Relaxed point defects in ErCsO2 (P63/mmc)

Each is one defect in a periodic cell, named by the atoms that it adds and removes. Nearby atoms may have rearranged, and its site needn't be the most stable one. Unless it was free, the lattice is the bulk crystal's, which may come from another functional.

O in place of one Cs atom (Cs17Er18O37, charge -2, atomic moments summing to 0.9 μB), loosely relaxed in r2SCAN:
72
Lattice="10.4712 0 0 5.2356 9.0683 0 0 0 13.6179" pbc="T T T"
Er 10.464 0.005 0
Er 3.489 6.03 0.022
Er 6.979 6.041 0.02
Er 10.468 6.036 0.027
Er 8.723 9.059 0.023
Er 12.215 9.057 0.034
O 3.499 2.019 1.128
O 6.965 2.02 1.139
O 10.473 2.014 1.139
O 5.233 5.023 1.121
O 8.716 5.027 1.145
O 12.222 5.024 1.141
O 6.982 8.042 1.144
O 13.963 8.032 1.151
O 10.463 8.05 1.158
Cs 5.24 1.031 3.371
Cs 10.482 4.04 3.407
Cs 3.503 4.052 3.402
Cs 6.981 4.056 3.392
Cs 8.727 7.068 3.398
Cs 12.229 7.068 3.395
Cs 1.738 1.025 3.471
Cs 8.743 1.024 3.48
Cs 5.244 7.099 3.483
O 3.52 2.08 5.624
O 6.941 2.08 5.613
O 10.473 8.065 5.601
O 5.233 5.082 5.683
O 8.706 5.069 5.653
O 12.239 5.068 5.663
O 6.994 8.079 5.708
O 13.953 8.067 5.705
O 10.479 2.043 5.759
Er 6.95 0.01 6.737
Er 3.506 0.023 6.751
Er 5.246 3.05 6.784
Er 8.724 3.083 6.816
Er 12.233 3.057 6.826
Er 6.971 6.111 6.808
Er 10.474 6.069 6.771
Er 13.97 6.098 6.807
Er 10.468 0.146 7.127
O 1.964 1.077 7.811
O 8.515 1.074 7.764
O 10.464 4.124 7.838
O 5.244 1.037 7.867
O 3.504 4.064 7.917
O 6.981 4.073 7.902
O 5.24 7.033 7.931
O 8.749 7.083 7.891
O 12.182 7.076 7.886
O 10.196 0.931 9.229
Cs 7.329 1.949 10.193
Cs 3.453 1.979 10.179
Cs 12.106 4.81 10.213
Cs 5.254 4.982 10.209
Cs 8.738 5.019 10.205
Cs 10.453 8.09 10.182
Cs 6.86 8.223 10.245
Cs 13.927 7.946 10.262
O 5.244 0.989 12.537
O 3.488 4.022 12.522
O 6.989 4.026 12.531
O 8.73 7.043 12.544
O 1.776 0.986 12.603
O 8.697 0.969 12.634
O 10.46 4.052 12.579
O 5.235 7.034 12.557
O 12.196 7.035 12.563
Er 1.734 2.999 13.603
Er 5.241 3.008 13.613
Er 8.737 3.006 13.61

O in place of one Er atom (Cs18Er17O37, charge +1), loosely relaxed in r2SCAN:
72
Lattice="10.4712 0 0 5.2356 9.0683 0 0 0 13.6179" pbc="T T T"
Er 3.346 0 0.004
Er 6.703 -0.001 0.001
O 9.625 0.046 0.013
Er 12.198 3.006 0.005
Er 10.466 6.043 0.021
Er 8.748 3.121 0.124
O 14.043 8.299 0.866
O 3.489 2.02 1.116
O 6.959 1.979 1.094
O 8.721 5.034 1.117
O 5.199 5.053 1.094
O 12.256 5.122 1.084
O 10.46 8.052 1.136
O 7.2 7.893 1.222
O 10.487 2.376 1.296
Cs 1.739 1.008 3.299
Cs 5.277 7.094 3.328
Cs 5.233 1.028 3.437
Cs 8.771 1.057 3.371
Cs 3.498 4.041 3.361
Cs 6.995 4.058 3.441
Cs 8.771 7.062 3.444
Cs 10.507 4.102 3.512
Cs 12.251 7.091 3.47
O 3.504 2.005 5.69
O 7.012 2.006 5.684
O 10.477 2.014 5.7
O 5.263 5.042 5.682
O 8.742 5.028 5.74
O 12.227 5.062 5.7
O 6.996 8.046 5.706
O 10.505 8.051 5.711
O 13.98 8.066 5.676
Er 1.765 3.014 6.8
Er 5.254 3.018 6.782
Er 8.75 3.016 6.826
Er 3.515 6.045 6.788
Er 6.998 6.049 6.814
Er 10.489 6.044 6.829
Er 5.257 9.065 6.804
Er 8.732 9.065 6.804
Er 12.245 9.063 6.806
O 1.76 1.014 7.905
O 5.27 1.012 7.901
O 8.748 0.998 7.935
O 3.508 4.03 7.87
O 6.994 4.002 7.912
O 10.5 4.021 7.93
O 5.244 7.051 7.908
O 8.743 7.058 7.921
O 12.25 7.053 7.929
Cs 5.255 4.97 10.103
Cs 3.521 2.003 10.158
Cs 7.004 1.977 10.151
Cs 12.219 5.01 10.178
Cs 10.453 8.045 10.181
Cs 13.984 8.005 10.226
Cs 10.494 1.985 10.284
Cs 8.709 5.026 10.257
Cs 6.955 8.054 10.342
O 5.25 6.7 12.32
O 1.978 1.196 12.395
O 5.228 1.024 12.484
O 3.483 4.039 12.501
O 7.02 3.957 12.536
O 10.437 4.027 12.522
O 8.726 7.06 12.502
O 12.191 7.091 12.523
O 8.792 0.795 12.728
Er 3.52 5.95 13.482
Er 5.238 3.027 13.597
Er 6.96 6.076 13.606

O in place of one Er atom (Cs18Er17O37, charge -1, atomic moments summing to 1.7 μB), loosely relaxed in r2SCAN:
72
Lattice="10.4712 0 0 5.2356 9.0683 0 0 0 13.6179" pbc="T T T"
Er 8.771 3.044 0.035
Er 7.018 6.079 0.033
Er 10.493 6.06 0.014
O 14.583 8.426 0.41
O 3.513 2.028 1.13
O 6.986 2.001 1.128
O 8.743 5.05 1.095
O 5.225 5.051 1.127
O 12.244 5.074 1.085
O 10.515 8.07 1.085
O 10.465 2.367 1.247
O 7.281 7.881 1.246
O 13.664 7.891 1.339
Cs 1.737 1.005 3.213
Cs 8.778 1.044 3.31
Cs 5.294 7.085 3.308
Cs 5.253 1.012 3.358
Cs 3.5 4.044 3.357
Cs 7.017 4.053 3.391
Cs 10.503 4.084 3.415
Cs 8.789 7.057 3.411
Cs 12.217 7.057 3.532
O 3.509 2.024 5.682
O 7.01 2.025 5.676
O 10.485 2.031 5.698
O 5.26 5.056 5.676
O 8.749 5.05 5.725
O 12.231 5.062 5.718
O 7.003 8.064 5.698
O 10.5 8.061 5.719
O 13.979 8.07 5.689
Er 0.025 0.014 6.801
Er 3.504 0.013 6.796
Er 7.009 0.015 6.807
Er 1.764 3.027 6.795
Er 5.255 3.033 6.769
Er 8.754 3.032 6.806
Er 3.518 6.061 6.806
Er 7.004 6.064 6.805
Er 10.486 6.054 6.842
O 1.769 1.022 7.895
O 5.266 1.025 7.883
O 8.747 1.019 7.907
O 3.522 4.046 7.882
O 6.994 4.037 7.894
O 10.495 4.035 7.926
O 5.255 7.065 7.907
O 8.742 7.071 7.926
O 12.249 7.071 7.93
Cs 6.985 2.036 10.123
Cs 5.256 5.029 10.125
Cs 3.545 2.045 10.189
Cs 12.229 5.03 10.22
Cs 10.474 8.071 10.22
Cs 10.505 1.997 10.341
Cs 8.726 5.036 10.277
Cs 6.984 8.095 10.335
Cs 13.988 8.074 10.316
O 8.438 1.179 12.318
O 5.238 6.719 12.319
O 2.065 1.194 12.352
O 5.262 1.026 12.501
O 3.52 4.045 12.501
O 6.987 4.034 12.524
O 10.476 4.047 12.474
O 8.742 7.051 12.472
O 12.243 7.07 12.498
Er 6.9 0.054 13.546
Er 3.498 5.95 13.544
Er 3.429 0.008 13.6
Er 1.722 2.967 13.6
Er 5.254 3.034 13.596

O in place of one Er atom (Cs18Er17O37, charge -3), loosely relaxed in r2SCAN:
72
Lattice="10.4712 0 0 5.2356 9.0683 0 0 0 13.6179" pbc="T T T"
Er 10.479 5.985 0.037
O 10.481 1.516 0.599
O 5.238 4.992 1.134
O 8.712 5.022 1.063
O 12.237 5.015 1.07
O 10.473 8.012 1.085
O 3.49 1.988 1.157
O 6.992 1.98 1.151
O 7.281 7.846 1.227
O 13.666 7.843 1.23
O 10.463 2.638 1.584
Cs 5.244 7.081 3.138
Cs 1.713 0.983 3.214
Cs 8.775 0.982 3.201
Cs 3.485 4.031 3.326
Cs 7.01 4.023 3.321
Cs 5.24 0.993 3.355
Cs 12.214 7.037 3.36
Cs 8.738 7.054 3.37
Cs 10.481 4.109 3.665
O 3.479 2.001 5.675
O 6.987 2.002 5.674
O 10.471 2.018 5.721
O 5.237 5.028 5.669
O 8.727 5.024 5.744
O 12.213 5.025 5.746
O 10.471 8.038 5.717
O 6.979 8.05 5.693
O 13.96 8.05 5.69
Er 1.747 2.996 6.833
Er 5.234 3.012 6.758
Er 8.723 2.995 6.83
Er 3.497 6.044 6.778
Er 6.974 6.045 6.785
Er 5.234 9.054 6.797
Er 8.714 9.052 6.786
Er 12.227 9.052 6.785
Er 10.47 6.051 6.851
O 5.235 0.992 7.848
O 1.752 0.988 7.89
O 8.719 0.988 7.889
O 3.499 4.022 7.869
O 6.973 4.021 7.869
O 10.47 4.019 7.934
O 5.234 7.036 7.879
O 8.722 7.045 7.92
O 12.223 7.046 7.919
Cs 3.516 2.001 10.163
Cs 6.948 1.996 10.16
Cs 5.232 4.981 10.181
Cs 8.721 4.989 10.243
Cs 12.211 4.983 10.245
Cs 10.464 8.041 10.269
Cs 13.979 8.033 10.344
Cs 6.952 8.032 10.376
Cs 10.47 1.919 10.506
O 2.125 1.14 12.278
O 8.356 1.136 12.28
O 5.236 6.672 12.324
O 8.743 7.011 12.428
O 12.209 7.007 12.42
O 5.24 0.982 12.52
O 3.491 3.963 12.506
O 6.989 3.962 12.507
O 10.48 3.994 12.481
Er 1.762 2.937 13.587
Er 8.715 2.935 13.593
Er 5.237 2.978 13.558
Er 3.511 6.058 13.589
Er 6.968 6.054 13.589
Er 8.686 9.026 13.585
Er 12.263 9.021 13.584

O in place of one Er atom (Cs18Er17O37, charge -2, atomic moments summing to 0.8 μB), loosely relaxed in r2SCAN:
72
Lattice="10.4712 0 0 5.2356 9.0683 0 0 0 13.6179" pbc="T T T"
Er 10.472 6.001 0.027
Er 8.702 9.014 0.025
Er 12.235 9.004 0.024
O 10.46 1.461 0.416
O 3.479 2 1.143
O 6.991 2.001 1.14
O 5.234 4.998 1.128
O 8.724 5.007 1.074
O 12.219 5.006 1.068
O 10.474 8.03 1.097
O 7.282 7.858 1.246
O 13.661 7.855 1.244
O 10.481 2.474 1.469
Cs 5.246 7.077 3.14
Cs 1.742 0.968 3.311
Cs 8.749 0.967 3.269
Cs 3.489 4.036 3.325
Cs 6.995 4.034 3.337
Cs 5.244 0.992 3.382
Cs 8.749 7.023 3.393
Cs 12.205 7.02 3.391
Cs 10.477 4.074 3.587
O 3.483 1.989 5.677
O 6.991 1.992 5.674
O 10.474 2.003 5.704
O 5.24 5.02 5.673
O 8.736 5.016 5.727
O 12.207 5.017 5.726
O 6.99 8.049 5.701
O 10.473 8.041 5.724
O 13.959 8.05 5.695
Er 1.748 2.994 6.819
Er 5.238 3.009 6.763
Er 8.728 2.994 6.817
Er 3.501 6.037 6.778
Er 6.975 6.037 6.787
Er 10.473 6.04 6.839
Er 5.238 9.044 6.803
Er 8.721 9.044 6.808
Er 12.227 9.046 6.798
O 1.749 0.992 7.904
O 5.242 0.998 7.876
O 8.727 0.989 7.902
O 3.496 4.014 7.871
O 6.981 4.01 7.877
O 10.474 4.01 7.933
O 5.235 7.028 7.886
O 8.724 7.033 7.923
O 12.228 7.035 7.919
Cs 3.518 2.001 10.144
Cs 6.958 1.992 10.15
Cs 5.232 4.981 10.196
Cs 8.719 5.009 10.211
Cs 12.215 5.011 10.217
Cs 10.469 8.043 10.289
Cs 13.974 8.033 10.333
Cs 10.461 1.954 10.414
Cs 6.95 8.03 10.37
O 2.101 1.15 12.302
O 8.385 1.156 12.314
O 5.238 6.694 12.341
O 12.208 7.028 12.449
O 5.244 0.988 12.523
O 3.487 3.981 12.501
O 6.984 3.979 12.502
O 10.47 4.02 12.475
O 8.734 7.025 12.454
Er 1.795 3.006 13.559
Er 5.234 2.983 13.577
Er 8.67 3.022 13.566
Er 3.517 6.077 13.595
Er 6.952 6.082 13.601

Cs in place of one O atom (Cs19Er18O35, charge +1), relaxed in r2SCAN:
72
Lattice="10.4712 0 0 5.2356 9.0683 0 0 0 13.6179" pbc="T T T"
Er 3.489 0.008 0.017
Er 6.98 0.005 0.013
Er 10.471 6.041 0.002
O 3.465 2.086 0.995
O 7.011 2.086 0.995
O 8.697 4.947 0.99
O 12.246 4.954 0.996
O 6.88 8.079 0.992
O 14.061 8.076 0.995
O 5.236 5.043 1.055
O 10.472 8.061 1.105
Cs 10.466 2.02 1.45
Cs 5.241 0.978 3.434
Cs 3.496 3.988 3.364
Cs 6.981 3.98 3.363
Cs 8.714 6.997 3.43
Cs 12.231 7.012 3.418
Cs 5.238 7.066 3.377
Cs 1.864 0.909 3.824
Cs 8.607 0.917 3.828
Cs 10.473 4.086 3.904
O 5.237 5.043 5.72
O 10.477 8.064 5.741
O 3.497 2.02 5.771
O 6.981 2.017 5.778
O 10.467 2.013 5.814
O 8.726 5.039 5.781
O 12.22 5.051 5.772
O 6.983 8.06 5.775
O 13.955 8.064 5.773
Er 5.237 3.037 6.804
Er 3.502 6.044 6.807
Er 6.973 6.043 6.81
Er 1.765 3.029 6.898
Er 8.709 3.028 6.91
Er 10.474 6.077 6.879
Er 5.235 9.059 6.898
Er 8.754 9.059 6.867
Er 12.191 9.057 6.877
O 3.496 4.039 7.943
O 6.979 4.036 7.949
O 5.238 7.056 7.944
O 1.76 1.011 7.967
O 5.237 1.013 7.962
O 8.717 1.004 7.978
O 10.477 4.053 7.97
O 8.729 7.067 7.958
O 12.22 7.064 7.966
Cs 3.511 2.016 10.129
Cs 6.954 2.011 10.131
Cs 5.232 5.048 10.118
Cs 8.722 5.073 10.136
Cs 12.223 5.075 10.132
Cs 6.992 8.069 10.116
Cs 13.944 8.066 10.12
Cs 10.471 2.044 10.19
Cs 10.472 8.069 10.299
O 3.6 4.105 12.373
O 6.87 4.108 12.369
O 5.236 6.913 12.365
O 5.239 1.005 12.531
O 10.475 3.984 12.519
O 8.725 7.063 12.547
O 12.22 7.064 12.546
O 1.677 1.055 12.562
O 8.793 1.054 12.556
Er 2.004 3.172 13.283
Er 8.466 3.169 13.273
Er 5.234 8.761 13.263
Er 5.235 3.018 13.604
Er 6.988 6.047 13.613
Er 13.955 6.048 13.613

Cs in place of one O atom (Cs19Er18O35, charge +3), loosely relaxed in r2SCAN:
72
Lattice="10.4712 0 0 5.2356 9.0683 0 0 0 13.6179" pbc="T T T"
Er 3.481 0.004 0.021
Er 6.989 0.004 0.019
Er 5.236 3.02 -0.001
Er 6.983 6.047 0
Er 10.471 6.034 0.022
Er 13.96 6.047 -0.001
O 3.418 2.097 1.012
O 7.055 2.096 1.012
O 8.691 4.936 1.011
O 12.252 4.935 1.012
O 6.875 8.083 1.013
O 14.069 8.084 1.013
O 5.236 5.038 1.085
O 10.469 8.059 1.13
Cs 10.469 2.017 1.412
Cs 5.242 1.022 3.39
Cs 3.483 4.026 3.35
Cs 7.002 4.025 3.352
Cs 5.241 7.075 3.352
Cs 8.723 7.054 3.393
Cs 12.231 7.055 3.391
Cs 1.87 0.947 3.891
Cs 8.61 0.943 3.893
Cs 10.479 4.168 3.891
O 10.47 2.013 5.747
O 5.237 5.038 5.706
O 10.472 8.06 5.728
O 3.498 2.008 5.755
O 6.975 2.006 5.758
O 8.731 5.045 5.755
O 12.214 5.047 5.754
O 6.989 8.061 5.756
O 13.952 8.06 5.758
Er 5.237 3.036 6.799
Er 3.502 6.04 6.799
Er 6.973 6.04 6.798
Er 1.766 3.034 6.904
Er 8.708 3.034 6.904
Er 10.473 6.081 6.888
Er 5.236 9.046 6.905
Er 8.757 9.052 6.888
Er 12.187 9.051 6.889
O 3.487 4.029 7.926
O 6.989 4.029 7.927
O 5.238 7.059 7.928
O 1.748 1.01 7.961
O 5.237 1.005 7.961
O 8.728 1.009 7.964
O 10.474 4.032 7.961
O 8.732 7.056 7.96
O 12.215 7.055 7.962
Cs 3.508 1.993 10.125
Cs 6.951 1.995 10.124
Cs 5.232 5.032 10.116
Cs 8.725 5.062 10.124
Cs 12.208 5.06 10.125
Cs 7.003 8.045 10.125
Cs 13.932 8.043 10.124
Cs 10.468 2.01 10.193
Cs 10.466 8.057 10.338
O 3.622 4.106 12.375
O 6.851 4.106 12.375
O 5.237 6.902 12.374
O 5.237 1.003 12.569
O 1.663 1.055 12.569
O 8.804 1.052 12.563
O 10.472 3.933 12.569
O 8.73 7.055 12.566
O 12.214 7.055 12.568
Er 2.022 3.182 13.259
Er 8.45 3.18 13.257
Er 5.235 8.749 13.256

Cs in place of one O atom (Cs19Er18O35, charge +2, atomic moments summing to 0.4 μB), loosely relaxed in r2SCAN:
72
Lattice="10.4712 0 0 5.2356 9.0683 0 0 0 13.6179" pbc="T T T"
Er 3.486 0.007 0.016
Er 6.985 0.006 0.014
Er 10.471 6.039 0.01
O 3.441 2.094 0.997
O 7.037 2.095 0.996
O 8.693 4.944 0.996
O 12.25 4.948 1.001
O 6.877 8.081 0.992
O 14.067 8.081 0.996
O 5.238 5.043 1.067
O 10.47 8.061 1.112
Cs 10.462 2 1.433
Cs 5.241 0.992 3.431
Cs 3.494 4.011 3.358
Cs 6.99 4.005 3.354
Cs 8.717 7.024 3.42
Cs 12.224 7.032 3.412
Cs 5.242 7.082 3.36
Cs 1.87 0.942 3.852
Cs 8.602 0.938 3.857
Cs 10.48 4.107 3.897
O 5.237 5.041 5.713
O 10.475 8.064 5.739
O 3.498 2.019 5.774
O 6.979 2.018 5.777
O 10.468 2.015 5.81
O 8.728 5.04 5.769
O 12.219 5.047 5.766
O 6.984 8.062 5.768
O 13.956 8.062 5.768
Er 5.237 3.037 6.806
Er 3.503 6.042 6.804
Er 6.973 6.042 6.804
Er 1.764 3.03 6.904
Er 8.709 3.03 6.909
Er 10.474 6.077 6.88
Er 5.236 9.054 6.9
Er 8.754 9.056 6.876
Er 12.19 9.054 6.881
O 3.492 4.037 7.944
O 6.983 4.037 7.947
O 5.239 7.056 7.942
O 1.757 1.007 7.973
O 5.237 1.01 7.968
O 8.719 1.005 7.978
O 10.476 4.048 7.974
O 8.731 7.06 7.961
O 12.217 7.059 7.966
Cs 3.505 2.002 10.128
Cs 6.957 2.002 10.128
Cs 5.231 5.037 10.12
Cs 8.724 5.063 10.126
Cs 12.212 5.062 10.127
Cs 13.938 8.05 10.12
Cs 6.997 8.05 10.116
Cs 10.467 2.021 10.186
Cs 10.468 8.059 10.316
O 3.61 4.104 12.373
O 6.861 4.107 12.367
O 5.237 6.907 12.364
O 5.239 1.005 12.546
O 8.795 1.051 12.548
O 10.474 3.963 12.54
O 1.675 1.054 12.554
O 8.729 7.06 12.551
O 12.217 7.06 12.553
Er 2.01 3.178 13.272
Er 8.46 3.177 13.26
Er 5.235 8.757 13.251
Er 5.236 3.019 13.61
Er 6.986 6.048 13.61
Er 13.957 6.048 13.613

Cs in place of one Er atom (Cs19Er17O36, charge -1, atomic moments summing to 0.9 μB), loosely relaxed in r2SCAN:
72
Lattice="10.4712 0 0 5.2356 9.0683 0 0 0 13.6179" pbc="T T T"
Er 12.235 3.075 0.019
Er 10.472 6.046 -0.001
Er 8.78 9.059 0.019
Cs 15.704 9.066 0.021
O 6.973 2.016 1.147
O 5.234 5.029 1.148
O 8.738 5.045 1.085
O 12.217 5.058 1.092
O 10.489 8.051 1.094
O 3.498 2.018 1.152
O 13.642 7.877 1.244
O 10.474 2.426 1.273
O 7.335 7.859 1.273
Cs 1.748 1.012 3.373
Cs 5.241 1.007 3.385
Cs 8.743 1.024 3.366
Cs 3.49 4.039 3.384
Cs 6.997 4.041 3.382
Cs 10.48 4.075 3.437
Cs 8.767 7.037 3.437
Cs 12.205 7.04 3.439
Cs 5.254 7.057 3.364
O 3.483 2.009 5.684
O 6.99 2.009 5.682
O 10.473 2.012 5.703
O 5.237 5.047 5.682
O 8.727 5.038 5.731
O 12.217 5.04 5.731
O 6.979 8.061 5.702
O 10.474 8.059 5.729
O 13.965 8.062 5.7
Er 0.002 -0.001 6.807
Er 6.985 0 6.806
Er 1.745 3.019 6.806
Er 5.238 3.023 6.784
Er 8.729 3.02 6.806
Er 3.496 6.048 6.805
Er 6.981 6.048 6.807
Er 10.471 6.046 6.824
Er 8.724 9.067 6.806
O 1.744 1.006 7.913
O 5.236 1.011 7.882
O 8.731 1.006 7.91
O 3.494 4.028 7.882
O 6.982 4.03 7.881
O 10.474 4.022 7.927
O 5.237 7.057 7.912
O 8.721 7.058 7.93
O 12.227 7.057 7.926
Cs 3.501 2.023 10.175
Cs 6.947 2.027 10.177
Cs 5.231 4.996 10.177
Cs 8.717 5.027 10.229
Cs 12.215 5.032 10.224
Cs 10.472 8.061 10.224
Cs 13.956 8.06 10.246
Cs 10.454 2.012 10.26
Cs 6.97 8.047 10.259
O 8.384 1.209 12.34
O 5.239 6.653 12.339
O 2.056 1.186 12.371
O 5.221 1.02 12.515
O 3.495 4.011 12.516
O 6.972 4.024 12.524
O 10.477 4.041 12.463
O 8.738 7.053 12.463
O 12.213 7.051 12.458
Er 6.927 0.014 13.588
Er 5.238 3.025 13.613
Er 8.706 3.061 13.614
Er 3.477 5.992 13.589
Er 7.004 6.01 13.613

Er in place of one O atom (Cs18Er19O35, charge +1), loosely relaxed in r2SCAN:
72
Lattice="10.4712 0 0 5.2356 9.0683 0 0 0 13.6179" pbc="T T T"
Er 5.207 2.998 0.028
Er 6.952 6.031 0.011
Er 13.925 6.037 0.023
Er 10.419 6.054 0.004
Er 8.705 9.022 0.009
Er 12.194 9.056 0.033
O 6.957 2.021 1.092
O 5.195 5.018 1.095
O 8.682 5.026 1.086
O 6.948 8.031 1.09
O 10.443 8.044 1.097
O 13.952 8.038 1.092
O 3.563 1.937 1.244
O 12.181 5.145 1.233
Er 1.844 3.089 1.619
Cs 5.211 0.991 3.441
Cs 6.994 4.026 3.362
Cs 8.715 7.042 3.378
Cs 12.197 7.021 3.445
Cs 5.235 7.064 3.35
Cs 8.658 0.966 3.455
Cs 1.708 0.886 3.724
Cs 10.339 4.047 3.723
Cs 3.698 4.133 3.77
O 6.958 2.028 5.725
O 10.444 1.996 5.748
O 10.445 8.043 5.715
O 13.962 8.033 5.723
O 3.488 2.016 5.753
O 5.25 5.045 5.808
O 8.691 5.035 5.761
O 12.22 5.029 5.751
O 6.963 8.029 5.761
Er 8.678 3.012 6.833
Er 12.21 3.016 6.827
Er 10.447 6.057 6.829
Er 8.727 9.038 6.83
Er 15.675 9.031 6.832
Er 12.197 9.053 6.817
Er 5.25 3.01 6.86
Er 6.967 6.037 6.855
Er 13.961 6.06 6.859
O 1.732 0.999 7.926
O 5.236 0.984 7.926
O 8.689 0.982 7.909
O 3.472 4.019 7.947
O 10.457 4.024 7.923
O 8.737 7.058 7.945
O 12.199 7.064 7.924
O 6.973 3.997 7.972
O 5.205 7.059 7.972
Cs 10.333 1.949 9.948
Cs 3.538 1.958 10.005
Cs 12.186 5.105 10.002
Cs 8.677 5.037 10.194
Cs 6.952 8.029 10.193
Cs 6.943 1.989 10.27
Cs 5.196 5.017 10.264
Cs 10.435 8.042 10.292
Cs 13.922 8.045 10.269
O 1.72 0.814 12.362
Er 12.071 2.936 12.442
O 10.292 4.104 12.357
O 5.196 1 12.544
O 3.462 4.013 12.498
O 6.93 4.004 12.522
O 5.187 7.027 12.523
O 8.699 7.042 12.543
O 12.189 7.028 12.538
O 8.755 1.026 12.577
Er 8.617 3.066 13.574
Er 5.218 8.958 13.575

Er in place of one O atom (Cs18Er19O35, charge +3), loosely relaxed in r2SCAN:
72
Lattice="10.4712 0 0 5.2356 9.0683 0 0 0 13.6179" pbc="T T T"
O 5.225 5.04 1.048
O 12.212 5.061 1.033
O 10.426 8.093 1.017
O 13.934 8.053 1.032
O 6.966 2.039 1.061
O 3.507 2.145 1.119
O 8.697 5.041 1.064
O 6.857 7.974 1.132
Er 1.869 0.93 1.402
Cs 5.21 1.028 3.441
Cs 3.449 4.062 3.435
Cs 6.943 4.054 3.445
Cs 5.188 7.081 3.438
Cs 12.177 7.081 3.441
Cs 8.666 1.017 3.472
Cs 10.442 4.078 3.486
Cs 8.688 7.071 3.458
Cs 1.701 1.041 4.245
O 6.944 2.045 5.725
O 12.184 5.037 5.724
O 5.205 5.056 5.725
O 8.684 5.057 5.721
O 10.417 8.092 5.714
O 13.946 8.091 5.725
O 10.418 2.044 5.809
O 3.478 2.054 5.802
O 6.94 8.055 5.804
Er 6.95 0.024 6.8
Er 5.22 3.055 6.83
Er 8.675 3.054 6.84
Er 6.945 6.046 6.831
Er 10.437 6.063 6.804
Er 13.933 6.064 6.808
Er 12.185 3.101 6.938
Er 8.741 9.061 6.923
Er 15.624 9.06 6.937
O 6.953 4.051 7.938
O 12.181 7.076 7.902
O 1.717 1.028 7.985
O 5.218 1.017 7.955
O 8.679 1.021 7.963
O 3.457 4.068 7.963
O 10.439 4.07 7.963
O 5.191 7.067 7.964
O 8.711 7.067 7.956
Cs 3.477 2.033 10.122
Cs 12.191 5.085 10.124
Cs 10.479 8.049 10.092
Cs 13.903 8.049 10.122
Cs 6.955 8.054 10.129
Cs 6.956 2.029 10.165
Cs 10.438 2.031 10.178
Cs 5.218 5.041 10.163
Cs 8.7 5.045 10.167
O 5.285 1.029 12.43
O 3.517 4.079 12.434
O 5.203 7.004 12.432
O 8.73 7.005 12.439
O 8.707 1.038 12.503
O 6.988 4.028 12.515
O 10.437 4.037 12.507
O 12.191 7.068 12.517
O 1.704 1.024 12.884
Er 9.012 8.913 13.272
Er 12.261 3.321 13.365
Er 15.469 8.879 13.362
Er 6.988 0.015 13.608
Er 5.265 3.066 13.604
Er 8.614 3.091 13.564
Er 6.96 6.003 13.611
Er 10.46 6.036 13.613
Er 13.941 6.056 13.599

Er in place of one O atom (Cs18Er19O35, charge +5), relaxed in r2SCAN:
72
Lattice="10.4712 0 0 5.2356 9.0683 0 0 0 13.6179" pbc="T T T"
Er 8.76 9.046 0.027
Er 8.64 3.209 0.125
Er 12.002 8.899 0.119
Er 5.264 8.931 0.153
O 12.163 4.434 0.692
O 7.024 1.909 0.878
O 13.916 8.057 0.958
O 5.17 5.02 1.054
O 8.676 5.051 1.139
O 10.403 7.972 1.119
O 6.92 8.165 1.136
O 10.135 1.833 1.162
O 3.713 1.842 1.299
Er 1.701 2.411 1.317
Cs 8.648 0.945 3.444
Cs 6.922 3.975 3.432
Cs 5.182 7 3.426
Cs 8.675 7.012 3.414
Cs 5.219 0.947 3.531
Cs 12.174 6.99 3.503
Cs 3.497 4 3.612
Cs 10.379 4 3.665
Cs 1.699 0.843 3.911
O 3.443 1.974 5.718
O 6.935 1.983 5.718
O 10.417 1.981 5.714
O 5.19 5.01 5.672
O 8.685 5.006 5.685
O 12.159 5.012 5.678
O 6.93 8.038 5.736
O 10.424 8.031 5.721
O 13.909 8.038 5.696
Er 5.211 2.999 6.803
Er 8.647 2.996 6.79
Er 12.177 3.001 6.797
Er 6.934 6.014 6.803
Er 10.393 6.041 6.782
Er 13.939 6.034 6.759
Er 12.166 9.048 6.811
Er 15.628 9.019 6.831
Er 8.706 9.02 6.866
O 1.689 1 7.935
O 3.44 4.012 7.882
O 6.931 3.992 7.897
O 10.431 3.993 7.9
O 5.173 7.037 7.917
O 8.675 7.028 7.913
O 12.189 7.028 7.904
O 5.194 0.997 7.952
O 8.684 0.984 7.957
Cs 12.166 5.136 9.738
Cs 10.392 2.011 9.887
Cs 3.494 1.993 9.978
Cs 6.926 2.024 10.146
Cs 5.226 5.053 10.1
Cs 8.636 5.056 10.116
Cs 13.914 8.038 10.117
Cs 10.422 8.04 10.228
Cs 6.942 8.069 10.161
Er 12.165 3.541 12.334
O 10.135 4.127 12.308
O 3.695 4.154 12.263
O 5.188 0.913 12.525
O 5.225 7.113 12.524
O 6.964 4.05 12.574
O 12.134 6.913 12.574
O 8.653 7.079 12.574
O 1.705 1.465 12.916
Er 3.557 6.035 13.524
Er 10.31 6.044 13.536
Er 5.262 2.986 13.578
Er 6.91 6.018 13.595
